Relaxed structures: I4/mmm CsAuCl3(001) on P21/c TaON(100)

1 cell of CsAuCl3(001) on 2 of TaON(100), with [010] along [011]; the film is strained by −0.1% and −2.9% in the plane and +0.7% along its normal. The learned potential PET-MAD placed the film on the substrate, for up to three pairs of terminations. DFT then relaxed up to 6 Å on each side of the interface, with the rest of the substrate held and the rest of the film rigid, and the same atoms of each slab alone.

The interface (10 Au, 30 Cl, 10 Cs, 32 N, 32 O and 32 Ta atoms), relaxed in r2SCAN+rVV10:
146
Lattice="5.0313 5.1739 0 -5.0313 5.1739 0 0 0 61.44" pbc="T T F"
O 1.349 2.797 6.826
O -3.862 5.383 6.827
O 1.169 5.383 6.827
O 1.348 7.971 6.826
Ta 0.358 3.987 7.972
Ta -2.874 6.575 7.969
Ta 2.157 6.575 7.969
Ta 0.358 9.161 7.972
N -1.252 2.757 8.562
N -1.264 5.346 8.56
N 3.767 5.346 8.56
N -1.252 7.931 8.562
N 1.22 2.645 9.315
N -3.737 5.233 9.314
N 1.295 5.233 9.314
N 1.22 7.819 9.315
Ta -0.277 1.399 9.929
Ta -2.238 3.986 9.927
Ta 2.793 3.986 9.927
Ta -0.277 6.573 9.929
O -1.636 2.288 11.054
O -0.88 4.875 11.053
O 4.152 4.875 11.053
O -1.636 7.462 11.054
O 0.858 1.373 11.707
O -3.372 3.96 11.706
O 1.659 3.96 11.706
O 0.857 6.547 11.707
Ta 0.225 4.829 12.811
Ta -2.74 7.416 12.811
Ta 2.291 7.416 12.811
Ta 0.225 10.003 12.811
N -1.226 3.582 13.542
N -1.29 6.169 13.542
N 3.742 6.169 13.542
N -1.226 8.756 13.542
N 1.226 3.473 14.101
N -3.742 6.06 14.101
N 1.29 6.06 14.101
N 1.226 8.647 14.101
Ta -0.225 2.226 14.833
Ta -2.291 4.813 14.833
Ta 2.74 4.813 14.833
Ta -0.225 7.4 14.833
O -1.652 3.083 15.957
O -0.864 5.67 15.957
O 4.168 5.67 15.957
O -1.652 8.257 15.957
O 0.864 2.208 16.575
O -3.379 4.795 16.575
O 1.652 4.795 16.575
O 0.864 7.382 16.575
Ta 0.225 0.478 17.699
Ta -2.74 3.065 17.699
Ta 2.291 3.065 17.699
Ta 0.225 5.652 17.699
N -1.29 1.818 18.43
N -1.226 4.405 18.43
N 3.805 4.405 18.43
N -1.29 6.992 18.43
N 1.29 1.709 18.989
N -3.805 4.296 18.989
N 1.226 4.296 18.989
N 1.29 6.883 18.989
Ta -0.225 3.049 19.721
Ta -2.291 5.636 19.721
Ta 2.74 5.636 19.721
Ta -0.225 8.223 19.721
O -0.862 1.324 20.838
O -1.662 3.905 20.833
O 3.373 3.912 20.836
O -0.85 6.492 20.83
O 0.866 3.024 21.479
O -3.394 5.61 21.472
O 1.639 5.604 21.479
O 0.881 8.19 21.477
Ta 0.256 1.307 22.596
Ta -2.777 3.886 22.594
Ta 2.244 3.896 22.6
Ta 0.274 6.475 22.602
N -1.298 2.648 23.246
N -1.22 5.231 23.201
N 3.785 5.249 23.234
N -1.286 7.821 23.19
N -3.802 5.134 23.937
N 1.279 2.547 23.954
N 1.236 5.133 23.983
N 1.279 7.721 23.976
Ta -2.173 6.506 24.53
Ta -0.346 9.088 24.526
Ta -0.362 3.941 24.579
Ta 2.878 6.523 24.621
O -1.069 2.462 25.715
O -1.46 5.043 25.676
O 3.719 5.05 25.713
O -1.164 7.645 25.675
Cl 1.186 6.327 27.76
Cs 3.591 3.723 28.358
Au 1.158 6.328 30.128
Cl 1.069 3.472 30.523
Cl -3.851 3.986 30.465
Au -3.897 6.314 30.466
Cl -1.57 6.293 30.489
Cl 3.844 6.327 30.508
Cl 1.123 6.325 32.491
Cs -1.401 3.733 33.109
Cs -1.395 8.901 33.137
Cl -3.914 6.315 33.475
Cl 1.103 3.974 35.798
Au -3.915 6.315 35.801
Cl -1.242 6.326 35.804
Au 1.116 6.314 35.8
Cl 3.475 6.301 35.804
Cl 1.132 8.653 35.798
Cl -3.916 6.316 38.126
Cs -1.401 3.731 38.514
Cs -1.4 8.905 38.512
Cl 1.117 6.315 38.902
Cl 1.132 3.479 41.225
Au -3.915 6.314 41.227
Cl -1.557 6.301 41.231
Au 1.116 6.315 41.228
Cl 3.789 6.327 41.231
Cl 1.103 9.148 41.226
Cl 1.115 6.316 43.553
Cs -1.4 3.731 43.939
Cs -1.401 8.905 43.941
Cl -3.914 6.315 44.329
Cl 1.103 3.974 46.653
Au -3.915 6.315 46.655
Cl -1.242 6.326 46.658
Au 1.116 6.314 46.654
Cl 3.475 6.301 46.658
Cl 1.132 8.653 46.652
Cl -3.916 6.316 48.98
Cs -1.4 8.903 49.33
Cs -1.402 3.728 49.379
Cl 1.122 6.31 49.848
Cl 1.108 3.473 52.034
Cl 1.126 9.152 52.037
Au -3.914 6.311 52.061
Cl -1.552 6.319 52.054
Cl 3.787 6.307 52.066
Au 1.119 6.313 52.18
Cs -1.4 8.902 54.339
Cl 1.112 6.312 54.507

The strained slab of I4/mmm CsAuCl3(001) alone (10 Au, 30 Cl and 10 Cs atoms), relaxed in r2SCAN+rVV10:
50
Lattice="5.0313 5.1739 0 -5.0313 5.1739 0 0 0 40.32" pbc="T T F"
Cl 1.09 6.317 6.886
Cs 3.607 3.73 7.082
Au 1.091 6.317 9.213
Au 1.091 1.144 9.362
Cl 1.065 3.478 9.364
Cl -1.614 6.335 9.37
Cl 3.796 6.303 9.364
Cl 1.118 9.157 9.363
Cl 1.093 6.318 11.553
Cs -1.425 3.733 12.014
Cs 3.607 3.733 12.062
Cl 1.091 1.146 12.407
Au 1.09 1.147 14.732
Cl 1.077 3.98 14.73
Cl -1.268 6.332 14.736
Au 1.09 6.32 14.732
Cl 3.449 6.307 14.736
Cl 1.106 8.659 14.73
Cl 1.089 1.148 17.058
Cs -1.427 3.736 17.446
Cs 3.605 3.736 17.444
Cl 1.091 6.32 17.834
Au 1.09 1.146 20.159
Cl 1.106 3.485 20.157
Cl -1.583 6.307 20.163
Au 1.09 6.321 20.16
Cl 3.763 6.332 20.163
Cl 1.077 9.154 20.157
Cl 1.089 6.322 22.485
Cs -1.426 3.736 22.871
Cs 3.604 3.736 22.873
Cl 1.091 1.146 23.261
Au 1.09 1.147 25.587
Cl 1.077 3.98 25.584
Cl -1.268 6.332 25.59
Au 1.09 6.32 25.586
Cl 3.449 6.307 25.59
Cl 1.106 8.659 25.584
Cl 1.089 1.148 27.912
Cs -1.428 3.733 28.311
Cs 3.606 3.734 28.262
Cl 1.096 6.316 28.78
Au 1.091 1.143 30.993
Cl 1.082 3.479 30.966
Cl -1.578 6.324 30.986
Cl 3.761 6.312 30.998
Cl 1.1 9.157 30.969
Au 1.093 6.318 31.112
Cs 3.605 3.733 33.271
Cl 1.086 6.317 33.439
